Relaxed structures from a DFT study of these cases:
- a 2-atom Sb cluster on W(110)
- a single Sb adatom on W(110)
- a 3-atom Sb cluster on W(110)
- a 4-atom Sb cluster on W(110)
- a 5-atom Sb cluster on W(110)
- a 6-atom Sb cluster on W(110)

They can include metastable forms and reference structures, such as a clean host or a free molecule. Learned potentials proposed many of the starting structures, and made any amorphous part.

A slab (SbW96), relaxed in r2SCAN+rVV10 with the first 48 atoms held:
97
Lattice="10.9521 -7.7443 0 7.3014 10.3257 0 0 0 25.2" pbc="T T F"
W 7.301 -5.163 2
W 10.039 -5.163 2
W 3.651 -2.581 2
W 6.389 -2.581 2
W 9.127 -2.581 2
W 11.865 -2.581 2
W 0 0 2
W 2.738 0 2
W 5.476 0 2
W 8.214 0 2
W 10.952 0 2
W 13.69 0 2
W 1.825 2.581 2
W 4.563 2.581 2
W 7.301 2.581 2
W 10.039 2.581 2
W 12.778 2.581 2
W 15.516 2.581 2
W 3.651 5.163 2
W 6.389 5.163 2
W 9.127 5.163 2
W 11.865 5.163 2
W 5.476 7.744 2
W 8.214 7.744 2
W 9.127 -6.454 4.236
W 5.476 -3.872 4.236
W 8.214 -3.872 4.236
W 10.952 -3.872 4.236
W 1.825 -1.291 4.236
W 4.563 -1.291 4.236
W 7.301 -1.291 4.236
W 10.039 -1.291 4.236
W 12.778 -1.291 4.236
W 0.913 1.291 4.236
W 3.651 1.291 4.236
W 6.389 1.291 4.236
W 9.127 1.291 4.236
W 11.865 1.291 4.236
W 14.603 1.291 4.236
W 2.738 3.872 4.236
W 5.476 3.872 4.236
W 8.214 3.872 4.236
W 10.952 3.872 4.236
W 13.69 3.872 4.236
W 4.563 6.454 4.236
W 7.301 6.454 4.236
W 10.039 6.454 4.236
W 6.389 9.035 4.236
W 7.301 -5.163 6.478
W 10.041 -5.169 6.48
W 3.646 -2.578 6.477
W 6.382 -2.582 6.48
W 9.118 -2.594 6.457
W 11.859 -2.579 6.49
W 14.596 -2.576 6.487
W 0.005 -0.003 6.477
W 2.739 0.002 6.48
W 5.477 0.003 6.478
W 8.219 -0.004 6.49
W 10.952 0 6.49
W 13.686 0.004 6.49
W 1.828 2.584 6.478
W 4.565 2.583 6.484
W 7.309 2.576 6.487
W 10.045 2.579 6.49
W 12.787 2.594 6.457
W 15.522 2.582 6.48
W 6.387 5.161 6.484
W 9.124 5.161 6.478
W 11.863 5.169 6.48
W 5.475 7.741 6.478
W 8.213 7.743 6.48
W 9.133 -6.458 8.641
W 5.469 -3.867 8.641
W 8.213 -3.873 8.625
W 10.956 -3.888 8.636
W 13.681 -3.864 8.641
W 1.825 -1.291 8.643
W 4.555 -1.285 8.639
W 7.285 -1.293 8.636
W 15.504 -1.285 8.641
W 0.921 1.285 8.639
W 3.651 1.292 8.642
W 6.4 1.285 8.641
W 14.619 1.293 8.636
W 5.476 3.872 8.643
W 8.223 3.864 8.641
W 10.949 3.889 8.636
W 13.691 3.873 8.625
W 7.301 6.453 8.641
W 10.031 6.46 8.639
W 6.397 9.029 8.639
W 9.987 -1.364 8.66
W 12.772 -1.287 8.706
W 9.132 1.287 8.706
W 11.917 1.364 8.66
Sb 10.952 0 10.797

A slab (SbW96), relaxed in RPBE with the first 48 atoms held:
97
Lattice="11.0765 -7.8323 0 7.3843 10.443 0 0 0 25.4863" pbc="T T F"
W 7.384 -5.222 2.023
W 10.153 -5.222 2.023
W 3.692 -2.61 2.023
W 6.462 -2.61 2.023
W 9.231 -2.61 2.023
W 12 -2.61 2.023
W 0 0 2.023
W 2.769 0 2.023
W 5.538 0 2.023
W 8.307 0 2.023
W 11.076 0 2.023
W 13.846 0 2.023
W 1.846 2.61 2.023
W 4.615 2.61 2.023
W 7.384 2.61 2.023
W 10.153 2.61 2.023
W 12.923 2.61 2.023
W 15.692 2.61 2.023
W 3.693 5.222 2.023
W 6.462 5.222 2.023
W 9.231 5.222 2.023
W 12 5.222 2.023
W 5.538 7.832 2.023
W 8.307 7.832 2.023
W 9.231 -6.527 4.284
W 5.538 -3.916 4.284
W 8.307 -3.916 4.284
W 11.076 -3.916 4.284
W 1.846 -1.306 4.284
W 4.615 -1.306 4.284
W 7.384 -1.306 4.284
W 10.153 -1.306 4.284
W 12.923 -1.306 4.284
W 0.923 1.306 4.284
W 3.692 1.306 4.284
W 6.462 1.306 4.284
W 9.231 1.306 4.284
W 12 1.306 4.284
W 14.769 1.306 4.284
W 2.769 3.916 4.284
W 5.538 3.916 4.284
W 8.307 3.916 4.284
W 11.076 3.916 4.284
W 13.846 3.916 4.284
W 4.615 6.527 4.284
W 7.384 6.527 4.284
W 10.153 6.527 4.284
W 6.462 9.138 4.284
W 9.221 -2.624 6.527
W 12.932 2.624 6.527
W 7.384 -5.221 6.55
W 10.155 -5.228 6.552
W 3.688 -2.608 6.55
W 6.455 -2.611 6.552
W 11.993 -2.607 6.563
W 14.761 -2.605 6.56
W 0.004 -0.003 6.55
W 2.77 0.002 6.552
W 5.54 0.003 6.551
W 8.313 -0.005 6.563
W 11.076 0 6.563
W 13.84 0.005 6.563
W 1.849 2.614 6.551
W 4.617 2.613 6.557
W 7.392 2.605 6.56
W 10.16 2.607 6.563
W 15.698 2.611 6.552
W 6.46 5.219 6.557
W 9.228 5.219 6.551
W 11.998 5.228 6.552
W 5.536 7.829 6.551
W 8.306 7.831 6.552
W 9.236 -6.531 8.731
W 5.532 -3.912 8.731
W 8.307 -3.916 8.716
W 11.079 -3.932 8.727
W 13.836 -3.906 8.732
W 1.846 -1.305 8.734
W 4.607 -1.3 8.73
W 7.368 -1.309 8.727
W 15.679 -1.299 8.732
W 0.93 1.3 8.73
W 3.693 1.306 8.732
W 6.474 1.299 8.732
W 14.785 1.309 8.727
W 5.538 3.916 8.734
W 8.318 3.907 8.732
W 11.074 3.932 8.727
W 13.846 3.916 8.715
W 7.384 6.526 8.732
W 10.146 6.532 8.73
W 6.469 9.133 8.73
W 10.101 -1.379 8.752
W 12.917 -1.301 8.798
W 9.236 1.301 8.799
W 12.052 1.379 8.752
Sb 11.077 0 10.927

A slab (SbW96), relaxed in PBEsol with the first 48 atoms held:
97
Lattice="10.9275 -7.7269 0 7.285 10.3025 0 0 0 25.1433" pbc="T T F"
W 7.285 -5.151 1.995
W 10.017 -5.151 1.995
W 3.643 -2.575 1.995
W 6.375 -2.575 1.995
W 9.106 -2.575 1.995
W 11.838 -2.575 1.995
W 0 0 1.995
W 2.732 0 1.995
W 5.464 0 1.995
W 8.195 0 1.995
W 10.927 0 1.995
W 13.659 0 1.995
W 1.821 2.575 1.995
W 4.553 2.575 1.995
W 7.285 2.575 1.995
W 10.017 2.575 1.995
W 12.749 2.575 1.995
W 15.481 2.575 1.995
W 3.643 5.151 1.995
W 6.375 5.151 1.995
W 9.106 5.151 1.995
W 11.838 5.151 1.995
W 5.464 7.727 1.995
W 8.195 7.727 1.995
W 9.106 -6.439 4.227
W 5.464 -3.863 4.227
W 8.195 -3.863 4.227
W 10.927 -3.863 4.227
W 1.821 -1.288 4.227
W 4.553 -1.288 4.227
W 7.285 -1.288 4.227
W 10.017 -1.288 4.227
W 12.749 -1.288 4.227
W 0.911 1.288 4.227
W 3.643 1.288 4.227
W 6.375 1.288 4.227
W 9.106 1.288 4.227
W 11.838 1.288 4.227
W 14.57 1.288 4.227
W 2.732 3.863 4.227
W 5.464 3.863 4.227
W 8.195 3.863 4.227
W 10.927 3.863 4.227
W 13.659 3.863 4.227
W 4.553 6.439 4.227
W 7.285 6.44 4.227
W 10.017 6.44 4.227
W 6.375 9.015 4.227
W 9.097 -2.589 6.435
W 12.758 2.589 6.435
W 7.285 -5.151 6.459
W 10.019 -5.156 6.46
W 3.638 -2.573 6.458
W 6.369 -2.575 6.46
W 11.833 -2.573 6.471
W 14.562 -2.57 6.468
W 0.004 -0.003 6.458
W 2.733 0.002 6.459
W 5.465 0.004 6.459
W 8.2 -0.004 6.471
W 10.928 0 6.468
W 13.655 0.004 6.471
W 1.824 2.578 6.459
W 4.555 2.578 6.464
W 7.292 2.57 6.468
W 10.022 2.573 6.471
W 15.486 2.576 6.46
W 6.372 5.149 6.464
W 9.103 5.149 6.459
W 11.836 5.157 6.46
W 5.462 7.723 6.459
W 8.194 7.725 6.459
W 9.112 -6.443 8.613
W 5.458 -3.859 8.613
W 8.195 -3.864 8.599
W 10.93 -3.881 8.611
W 13.65 -3.854 8.615
W 9.964 -1.362 8.626
W 1.821 -1.288 8.615
W 4.545 -1.283 8.611
W 7.268 -1.291 8.611
W 15.469 -1.282 8.615
W 0.918 1.282 8.611
W 3.643 1.288 8.613
W 6.386 1.282 8.615
W 14.587 1.291 8.611
W 11.891 1.362 8.626
W 5.464 3.863 8.616
W 8.205 3.854 8.615
W 10.925 3.881 8.611
W 13.66 3.864 8.599
W 7.285 6.439 8.613
W 10.009 6.445 8.611
W 6.382 9.01 8.611
W 12.741 -1.283 8.679
W 9.113 1.283 8.679
Sb 10.928 0 10.76

A slab (Sb2W96), relaxed in r2SCAN+rVV10 with the first 48 atoms held:
98
Lattice="10.9521 -7.7443 0 7.3014 10.3257 0 0 0 25.2" pbc="T T F"
W 7.301 -5.163 2
W 10.039 -5.163 2
W 3.651 -2.581 2
W 6.389 -2.581 2
W 9.127 -2.581 2
W 11.865 -2.581 2
W 0 0 2
W 2.738 0 2
W 5.476 0 2
W 8.214 0 2
W 10.952 0 2
W 13.69 0 2
W 1.825 2.581 2
W 4.563 2.581 2
W 7.301 2.581 2
W 10.039 2.581 2
W 12.778 2.581 2
W 15.516 2.581 2
W 3.651 5.163 2
W 6.389 5.163 2
W 9.127 5.163 2
W 11.865 5.163 2
W 5.476 7.744 2
W 8.214 7.744 2
W 9.127 -6.454 4.236
W 5.476 -3.872 4.236
W 8.214 -3.872 4.236
W 10.952 -3.872 4.236
W 1.825 -1.291 4.236
W 4.563 -1.291 4.236
W 7.301 -1.291 4.236
W 10.039 -1.291 4.236
W 12.778 -1.291 4.236
W 0.913 1.291 4.236
W 3.651 1.291 4.236
W 6.389 1.291 4.236
W 9.127 1.291 4.236
W 11.865 1.291 4.236
W 14.603 1.291 4.236
W 2.738 3.872 4.236
W 5.476 3.872 4.236
W 8.214 3.872 4.236
W 10.952 3.872 4.236
W 13.69 3.872 4.236
W 4.563 6.454 4.236
W 7.301 6.454 4.236
W 10.039 6.454 4.236
W 6.389 9.035 4.236
W 10.949 -7.74 6.477
W 10.041 -5.16 6.477
W 12.778 -5.159 6.48
W 6.379 -2.6 6.453
W 9.122 -2.576 6.489
W 11.86 -2.575 6.487
W 2.734 0.002 6.477
W 5.475 -0.017 6.472
W 8.213 0.008 6.499
W 10.943 0.008 6.496
W 13.69 -0.003 6.48
W 4.572 2.573 6.496
W 7.303 2.573 6.5
W 10.04 2.598 6.472
W 12.782 2.579 6.477
W 15.519 2.577 6.477
W 3.655 5.157 6.487
W 6.394 5.158 6.489
W 9.136 5.181 6.452
W 11.871 5.162 6.475
W 14.608 5.155 6.478
W 5.474 7.742 6.478
W 10.945 7.745 6.475
W 8.209 7.752 6.478
W 9.133 -6.454 8.642
W 11.858 -6.45 8.637
W 5.485 -3.87 8.623
W 8.227 -3.888 8.64
W 10.942 -3.859 8.642
W 4.54 -1.295 8.624
W 12.773 -1.284 8.642
W 3.643 1.284 8.639
W 11.872 1.297 8.639
W 14.61 1.287 8.637
W 17.334 1.291 8.642
W 2.743 3.865 8.642
W 10.975 3.876 8.624
W 13.706 3.867 8.641
W 4.574 6.441 8.642
W 7.288 6.469 8.641
W 10.031 6.451 8.623
W 9.111 9.041 8.641
W 7.247 -1.356 8.653
W 10.047 -1.281 8.695
W 6.342 1.218 8.716
W 9.174 1.363 8.716
W 5.468 3.862 8.695
W 8.268 3.937 8.653
Sb 8.259 -0.187 10.871
Sb 7.258 2.767 10.87

A slab (Sb2W96), relaxed in r2SCAN+rVV10 with the first 48 atoms held:
98
Lattice="10.9521 -7.7443 0 7.3014 10.3257 0 0 0 25.2" pbc="T T F"
W 7.301 -5.163 2
W 10.039 -5.163 2
W 3.651 -2.581 2
W 6.389 -2.581 2
W 9.127 -2.581 2
W 11.865 -2.581 2
W 0 0 2
W 2.738 0 2
W 5.476 0 2
W 8.214 0 2
W 10.952 0 2
W 13.69 0 2
W 1.825 2.581 2
W 4.563 2.581 2
W 7.301 2.581 2
W 10.039 2.581 2
W 12.778 2.581 2
W 15.516 2.581 2
W 3.651 5.163 2
W 6.389 5.163 2
W 9.127 5.163 2
W 11.865 5.163 2
W 5.476 7.744 2
W 8.214 7.744 2
W 9.127 -6.454 4.236
W 5.476 -3.872 4.236
W 8.214 -3.872 4.236
W 10.952 -3.872 4.236
W 1.825 -1.291 4.236
W 4.563 -1.291 4.236
W 7.301 -1.291 4.236
W 10.039 -1.291 4.236
W 12.778 -1.291 4.236
W 0.913 1.291 4.236
W 3.651 1.291 4.236
W 6.389 1.291 4.236
W 9.127 1.291 4.236
W 11.865 1.291 4.236
W 14.603 1.291 4.236
W 2.738 3.872 4.236
W 5.476 3.872 4.236
W 8.214 3.872 4.236
W 10.952 3.872 4.236
W 13.69 3.872 4.236
W 4.563 6.454 4.236
W 7.301 6.454 4.236
W 10.039 6.454 4.236
W 6.389 9.035 4.236
W 7.31 2.594 6.448
W 9.118 5.151 6.448
W 7.294 -5.153 6.486
W 10.039 -5.163 6.489
W 6.378 -2.574 6.498
W 9.115 -2.578 6.486
W 11.861 -2.586 6.484
W 14.596 -2.58 6.475
W 0.012 -0.004 6.487
W 2.748 -0.007 6.498
W 5.481 0.008 6.469
W 8.217 0.004 6.484
W 10.955 -0.006 6.475
W 13.69 0 6.48
W 16.425 0.006 6.475
W 1.833 2.572 6.486
W 4.566 2.585 6.484
W 10.048 2.575 6.475
W 12.784 2.58 6.475
W 15.519 2.586 6.484
W 6.38 5.169 6.475
W 11.862 5.159 6.484
W 8.211 7.741 6.484
W 10.946 7.737 6.469
W 9.128 -6.451 8.641
W 10.95 -3.874 8.641
W 8.182 -3.85 8.643
W 10.035 -1.289 8.638
W 12.776 -1.293 8.643
W 15.5 -1.28 8.638
W 0.944 1.268 8.643
W 9.148 1.288 8.636
W 11.88 1.28 8.638
W 14.604 1.293 8.643
W 6.443 1.368 8.633
W 2.741 3.869 8.639
W 5.466 3.891 8.636
W 8.214 3.872 8.6
W 10.962 3.853 8.636
W 13.687 3.875 8.639
W 9.985 6.377 8.633
W 7.28 6.457 8.636
W 6.393 9.033 8.639
W 4.563 -1.291 8.664
W 7.309 -1.27 8.707
W 3.667 1.305 8.707
W 12.761 6.44 8.706
W 9.119 9.015 8.707
Sb 5.553 0.109 10.841
Sb 10.874 7.636 10.841

A slab (Sb2W96), relaxed in RPBE with the first 48 atoms held:
98
Lattice="11.0765 -7.8323 0 7.3843 10.443 0 0 0 25.4863" pbc="T T F"
W 7.384 -5.222 2.023
W 10.153 -5.222 2.023
W 3.692 -2.61 2.023
W 6.462 -2.61 2.023
W 9.231 -2.61 2.023
W 12 -2.61 2.023
W 0 0 2.023
W 2.769 0 2.023
W 5.538 0 2.023
W 8.307 0 2.023
W 11.076 0 2.023
W 13.846 0 2.023
W 1.846 2.61 2.023
W 4.615 2.61 2.023
W 7.384 2.61 2.023
W 10.153 2.61 2.023
W 12.923 2.61 2.023
W 15.692 2.61 2.023
W 3.693 5.222 2.023
W 6.462 5.222 2.023
W 9.231 5.222 2.023
W 12 5.222 2.023
W 5.538 7.832 2.023
W 8.307 7.832 2.023
W 9.231 -6.527 4.284
W 5.538 -3.916 4.284
W 8.307 -3.916 4.284
W 11.076 -3.916 4.284
W 1.846 -1.306 4.284
W 4.615 -1.306 4.284
W 7.384 -1.306 4.284
W 10.153 -1.306 4.284
W 12.923 -1.306 4.284
W 0.923 1.306 4.284
W 3.692 1.306 4.284
W 6.462 1.306 4.284
W 9.231 1.306 4.284
W 12 1.306 4.284
W 14.769 1.306 4.284
W 2.769 3.916 4.284
W 5.538 3.916 4.284
W 8.307 3.916 4.284
W 11.076 3.916 4.284
W 13.846 3.916 4.284
W 4.615 6.527 4.284
W 7.384 6.527 4.284
W 10.153 6.527 4.284
W 6.462 9.138 4.284
W 11.074 -7.828 6.549
W 10.156 -5.218 6.55
W 6.451 -2.63 6.522
W 2.765 0.003 6.549
W 5.539 -0.018 6.542
W 10.153 2.629 6.542
W 12.926 2.608 6.549
W 15.694 2.607 6.549
W 9.24 5.24 6.522
W 12.006 5.22 6.548
W 14.773 5.214 6.55
W 5.536 7.829 6.55
W 8.302 7.84 6.55
W 11.07 7.834 6.548
W 12.923 -5.217 6.552
W 9.224 -2.605 6.563
W 11.994 -2.603 6.56
W 8.306 0.009 6.573
W 11.066 0.01 6.569
W 13.845 -0.004 6.552
W 4.626 2.601 6.569
W 7.386 2.602 6.573
W 3.698 5.214 6.561
W 6.467 5.216 6.562
W 9.237 -6.527 8.732
W 11.993 -6.523 8.728
W 5.546 -3.913 8.712
W 8.317 -3.932 8.731
W 11.065 -3.903 8.733
W 7.33 -1.37 8.746
W 4.594 -1.309 8.715
W 12.918 -1.298 8.733
W 3.685 1.298 8.73
W 12.007 1.313 8.73
W 14.776 1.302 8.728
W 17.531 1.306 8.732
W 2.774 3.909 8.733
W 11.097 3.919 8.715
W 13.86 3.911 8.731
W 8.362 3.981 8.746
W 4.627 6.514 8.733
W 7.374 6.543 8.732
W 10.145 6.524 8.712
W 9.216 9.143 8.731
W 10.162 -1.296 8.788
W 6.413 1.232 8.811
W 9.279 1.379 8.811
W 5.53 3.907 8.788
Sb 8.357 -0.197 10.999
Sb 7.334 2.807 10.999

A slab (Sb2W96), relaxed in PBEsol with the first 48 atoms held:
98
Lattice="10.9275 -7.7269 0 7.285 10.3025 0 0 0 25.1433" pbc="T T F"
W 7.285 -5.151 1.995
W 10.017 -5.151 1.995
W 3.643 -2.575 1.995
W 6.375 -2.575 1.995
W 9.106 -2.575 1.995
W 11.838 -2.575 1.995
W 0 0 1.995
W 2.732 0 1.995
W 5.464 0 1.995
W 8.195 0 1.995
W 10.927 0 1.995
W 13.659 0 1.995
W 1.821 2.575 1.995
W 4.553 2.575 1.995
W 7.285 2.575 1.995
W 10.017 2.575 1.995
W 12.749 2.575 1.995
W 15.481 2.575 1.995
W 3.643 5.151 1.995
W 6.375 5.151 1.995
W 9.106 5.151 1.995
W 11.838 5.151 1.995
W 5.464 7.727 1.995
W 8.195 7.727 1.995
W 9.106 -6.439 4.227
W 5.464 -3.863 4.227
W 8.195 -3.863 4.227
W 10.927 -3.863 4.227
W 1.821 -1.288 4.227
W 4.553 -1.288 4.227
W 7.285 -1.288 4.227
W 10.017 -1.288 4.227
W 12.749 -1.288 4.227
W 0.911 1.288 4.227
W 3.643 1.288 4.227
W 6.375 1.288 4.227
W 9.106 1.288 4.227
W 11.838 1.288 4.227
W 14.57 1.288 4.227
W 2.732 3.863 4.227
W 5.464 3.863 4.227
W 8.195 3.863 4.227
W 10.927 3.863 4.227
W 13.659 3.863 4.227
W 4.553 6.439 4.227
W 7.285 6.44 4.227
W 10.017 6.44 4.227
W 6.375 9.015 4.227
W 6.365 -2.594 6.433
W 9.116 5.17 6.433
W 10.925 -7.723 6.458
W 10.019 -5.149 6.458
W 12.749 -5.148 6.461
W 9.101 -2.57 6.47
W 11.834 -2.57 6.468
W 2.728 0.002 6.458
W 5.463 -0.017 6.452
W 8.194 0.008 6.48
W 10.918 0.009 6.476
W 13.659 -0.003 6.461
W 4.562 2.567 6.477
W 7.286 2.567 6.48
W 10.018 2.592 6.452
W 12.753 2.573 6.458
W 15.484 2.572 6.458
W 3.647 5.145 6.468
W 6.38 5.146 6.47
W 14.575 5.144 6.458
W 11.845 5.15 6.456
W 5.462 7.724 6.458
W 8.191 7.735 6.458
W 10.921 7.728 6.456
W 9.113 -6.44 8.615
W 11.831 -6.435 8.611
W 5.472 -3.861 8.596
W 8.209 -3.879 8.614
W 10.918 -3.851 8.616
W 7.231 -1.353 8.627
W 4.53 -1.292 8.598
W 12.744 -1.281 8.616
W 3.635 1.281 8.613
W 11.845 1.294 8.613
W 14.577 1.284 8.611
W 17.295 1.288 8.616
W 2.736 3.856 8.616
W 8.25 3.928 8.627
W 10.95 3.868 8.598
W 13.675 3.858 8.614
W 4.563 6.426 8.616
W 10.008 6.437 8.596
W 7.272 6.455 8.614
W 9.091 9.02 8.615
W 10.024 -1.278 8.669
W 6.327 1.215 8.689
W 9.153 1.36 8.69
W 5.456 3.853 8.669
Sb 8.24 -0.187 10.839
Sb 7.241 2.761 10.839

A slab (Sb3W96), relaxed in r2SCAN+rVV10 with the first 48 atoms held:
99
Lattice="10.9521 -7.7443 0 7.3014 10.3257 0 0 0 25.2" pbc="T T F"
W 7.301 -5.163 2
W 10.039 -5.163 2
W 3.651 -2.581 2
W 6.389 -2.581 2
W 9.127 -2.581 2
W 11.865 -2.581 2
W 0 0 2
W 2.738 0 2
W 5.476 0 2
W 8.214 0 2
W 10.952 0 2
W 13.69 0 2
W 1.825 2.581 2
W 4.563 2.581 2
W 7.301 2.581 2
W 10.039 2.581 2
W 12.778 2.581 2
W 15.516 2.581 2
W 3.651 5.163 2
W 6.389 5.163 2
W 9.127 5.163 2
W 11.865 5.163 2
W 5.476 7.744 2
W 8.214 7.744 2
W 9.127 -6.454 4.236
W 5.476 -3.872 4.236
W 8.214 -3.872 4.236
W 10.952 -3.872 4.236
W 1.825 -1.291 4.236
W 4.563 -1.291 4.236
W 7.301 -1.291 4.236
W 10.039 -1.291 4.236
W 12.778 -1.291 4.236
W 0.913 1.291 4.236
W 3.651 1.291 4.236
W 6.389 1.291 4.236
W 9.127 1.291 4.236
W 11.865 1.291 4.236
W 14.603 1.291 4.236
W 2.738 3.872 4.236
W 5.476 3.872 4.236
W 8.214 3.872 4.236
W 10.952 3.872 4.236
W 13.69 3.872 4.236
W 4.563 6.454 4.236
W 7.301 6.454 4.236
W 10.039 6.454 4.236
W 6.389 9.035 4.236
W 7.287 10.306 6.449
W 7.298 -5.161 6.477
W 10.041 -5.178 6.47
W 3.653 -2.584 6.477
W 6.391 -2.579 6.474
W 9.136 -2.588 6.495
W 11.87 -2.59 6.502
W 2.724 -0.004 6.47
W 5.467 0.007 6.495
W 8.213 -0.002 6.488
W 10.956 -0.005 6.49
W 13.697 0.015 6.452
W 1.832 2.591 6.503
W 4.553 2.584 6.502
W 7.296 2.583 6.49
W 10.036 2.577 6.475
W 12.773 2.587 6.477
W 15.507 2.585 6.473
W 3.657 5.172 6.486
W 6.4 5.174 6.452
W 9.134 5.16 6.477
W 11.865 5.164 6.474
W 5.479 7.748 6.472
W 8.22 7.737 6.473
W 5.476 -3.873 8.634
W 8.209 -3.878 8.637
W 4.559 -1.298 8.637
W 7.299 -1.295 8.64
W 0.871 1.231 8.647
W 9.121 1.283 8.64
W 11.854 1.304 8.639
W 14.59 1.297 8.621
W 8.23 3.867 8.639
W 10.949 3.868 8.637
W 13.679 3.878 8.644
W 16.408 3.878 8.627
W 7.312 6.444 8.621
W 10.049 6.445 8.644
W 4.58 6.478 8.622
W 6.396 9.044 8.62
W 9.139 9.018 8.627
W 10.909 -3.933 8.708
W 10.03 -1.296 8.695
W 12.836 -1.235 8.657
W 3.607 1.229 8.708
W 6.387 1.28 8.695
W 5.509 3.946 8.657
W 2.78 3.931 8.761
Sb 11.797 -2.371 10.88
Sb 4.783 2.588 10.879
Sb 1.668 2.361 10.951

A slab (Sb3W96), relaxed in r2SCAN+rVV10 with the first 48 atoms held:
99
Lattice="10.9521 -7.7443 0 7.3014 10.3257 0 0 0 25.2" pbc="T T F"
W 7.301 -5.163 2
W 10.039 -5.163 2
W 3.651 -2.581 2
W 6.389 -2.581 2
W 9.127 -2.581 2
W 11.865 -2.581 2
W 0 0 2
W 2.738 0 2
W 5.476 0 2
W 8.214 0 2
W 10.952 0 2
W 13.69 0 2
W 1.825 2.581 2
W 4.563 2.581 2
W 7.301 2.581 2
W 10.039 2.581 2
W 12.778 2.581 2
W 15.516 2.581 2
W 3.651 5.163 2
W 6.389 5.163 2
W 9.127 5.163 2
W 11.865 5.163 2
W 5.476 7.744 2
W 8.214 7.744 2
W 9.127 -6.454 4.236
W 5.476 -3.872 4.236
W 8.214 -3.872 4.236
W 10.952 -3.872 4.236
W 1.825 -1.291 4.236
W 4.563 -1.291 4.236
W 7.301 -1.291 4.236
W 10.039 -1.291 4.236
W 12.778 -1.291 4.236
W 0.913 1.291 4.236
W 3.651 1.291 4.236
W 6.389 1.291 4.236
W 9.127 1.291 4.236
W 11.865 1.291 4.236
W 14.603 1.291 4.236
W 2.738 3.872 4.236
W 5.476 3.872 4.236
W 8.214 3.872 4.236
W 10.952 3.872 4.236
W 13.69 3.872 4.236
W 4.563 6.454 4.236
W 7.301 6.454 4.236
W 10.039 6.454 4.236
W 6.389 9.035 4.236
W 18.236 2.567 6.449
W 9.144 5.177 6.448
W 7.306 -5.162 6.473
W 10.045 -5.166 6.484
W 3.656 -2.583 6.473
W 6.392 -2.583 6.479
W 9.135 -2.583 6.479
W 11.879 -2.583 6.492
W 2.717 -0.008 6.467
W 5.453 0 6.48
W 8.2 0.002 6.492
W 10.944 0.002 6.479
W 13.687 0.002 6.479
W 16.423 0.001 6.473
W 1.835 2.583 6.499
W 4.563 2.581 6.52
W 7.292 2.579 6.499
W 10.034 2.584 6.484
W 12.773 2.581 6.473
W 15.505 2.581 6.477
W 3.673 5.163 6.48
W 6.41 5.171 6.467
W 11.875 5.163 6.477
W 8.214 7.744 6.472
W 8.231 -3.879 8.635
W 4.56 -1.302 8.63
W 7.301 -1.3 8.635
W 10.039 -1.291 8.637
W 12.778 -1.282 8.635
W 15.519 -1.279 8.63
W 0.862 1.215 8.647
W 11.848 1.298 8.635
W 14.592 1.301 8.639
W 17.331 1.305 8.621
W 8.265 3.948 8.647
W 10.971 3.863 8.639
W 13.69 3.872 8.639
W 16.41 3.882 8.639
W 10.049 6.439 8.621
W 12.788 6.443 8.639
W 7.301 6.471 8.621
W 9.127 9.018 8.621
W 10.956 -3.858 8.686
W 3.595 1.224 8.721
W 6.336 1.226 8.72
W 9.123 1.277 8.685
W 2.79 3.937 8.721
W 5.531 3.939 8.721
Sb 12.427 -5.12 10.866
Sb 7.649 2.54 10.866
Sb 4.561 2.582 10.945

A slab (Sb3W96), relaxed in r2SCAN+rVV10 with the first 48 atoms held:
99
Lattice="10.9521 -7.7443 0 7.3014 10.3257 0 0 0 25.2" pbc="T T F"
W 7.301 -5.163 2
W 10.039 -5.163 2
W 3.651 -2.581 2
W 6.389 -2.581 2
W 9.127 -2.581 2
W 11.865 -2.581 2
W 0 0 2
W 2.738 0 2
W 5.476 0 2
W 8.214 0 2
W 10.952 0 2
W 13.69 0 2
W 1.825 2.581 2
W 4.563 2.581 2
W 7.301 2.581 2
W 10.039 2.581 2
W 12.778 2.581 2
W 15.516 2.581 2
W 3.651 5.163 2
W 6.389 5.163 2
W 9.127 5.163 2
W 11.865 5.163 2
W 5.476 7.744 2
W 8.214 7.744 2
W 9.127 -6.454 4.236
W 5.476 -3.872 4.236
W 8.214 -3.872 4.236
W 10.952 -3.872 4.236
W 1.825 -1.291 4.236
W 4.563 -1.291 4.236
W 7.301 -1.291 4.236
W 10.039 -1.291 4.236
W 12.778 -1.291 4.236
W 0.913 1.291 4.236
W 3.651 1.291 4.236
W 6.389 1.291 4.236
W 9.127 1.291 4.236
W 11.865 1.291 4.236
W 14.603 1.291 4.236
W 2.738 3.872 4.236
W 5.476 3.872 4.236
W 8.214 3.872 4.236
W 10.952 3.872 4.236
W 13.69 3.872 4.236
W 4.563 6.454 4.236
W 7.301 6.454 4.236
W 10.039 6.454 4.236
W 6.389 9.035 4.236
W 10.948 -7.739 6.474
W 7.308 -5.165 6.474
W 10.042 -5.159 6.482
W 6.389 -2.584 6.485
W 9.121 -2.574 6.484
W 11.865 -2.581 6.487
W 2.736 0 6.485
W 5.467 -0.013 6.467
W 8.205 0.006 6.5
W 10.943 0.003 6.484
W 13.688 -0.004 6.482
W 16.421 0.002 6.474
W 1.835 2.579 6.484
W 4.573 2.575 6.5
W 7.311 2.594 6.467
W 10.041 2.582 6.485
W 12.781 2.576 6.474
W 15.516 2.581 6.479
W 3.657 5.155 6.484
W 6.388 5.165 6.485
W 9.136 5.176 6.457
W 11.872 5.157 6.475
W 8.206 7.75 6.475
W 10.943 7.731 6.457
W 8.213 -3.872 8.642
W 10.953 -3.871 8.639
W 4.521 -1.35 8.647
W 10.016 -1.275 8.647
W 12.777 -1.291 8.639
W 0.913 1.29 8.642
W 6.389 1.29 8.645
W 11.864 1.292 8.643
W 14.604 1.293 8.641
W 17.329 1.299 8.64
W 2.761 3.856 8.647
W 8.256 3.932 8.647
W 10.975 3.867 8.632
W 13.701 3.864 8.639
W 16.426 3.87 8.641
W 12.79 6.434 8.632
W 4.565 6.454 8.642
W 7.289 6.473 8.632
W 10.039 6.454 8.607
W 9.104 9.04 8.632
W 7.303 -1.31 8.699
W 3.632 1.285 8.699
W 9.146 1.296 8.699
W 5.475 3.891 8.699
Sb 5.39 -0.127 10.845
Sb 7.387 2.709 10.845
Sb 6.359 1.312 12.989
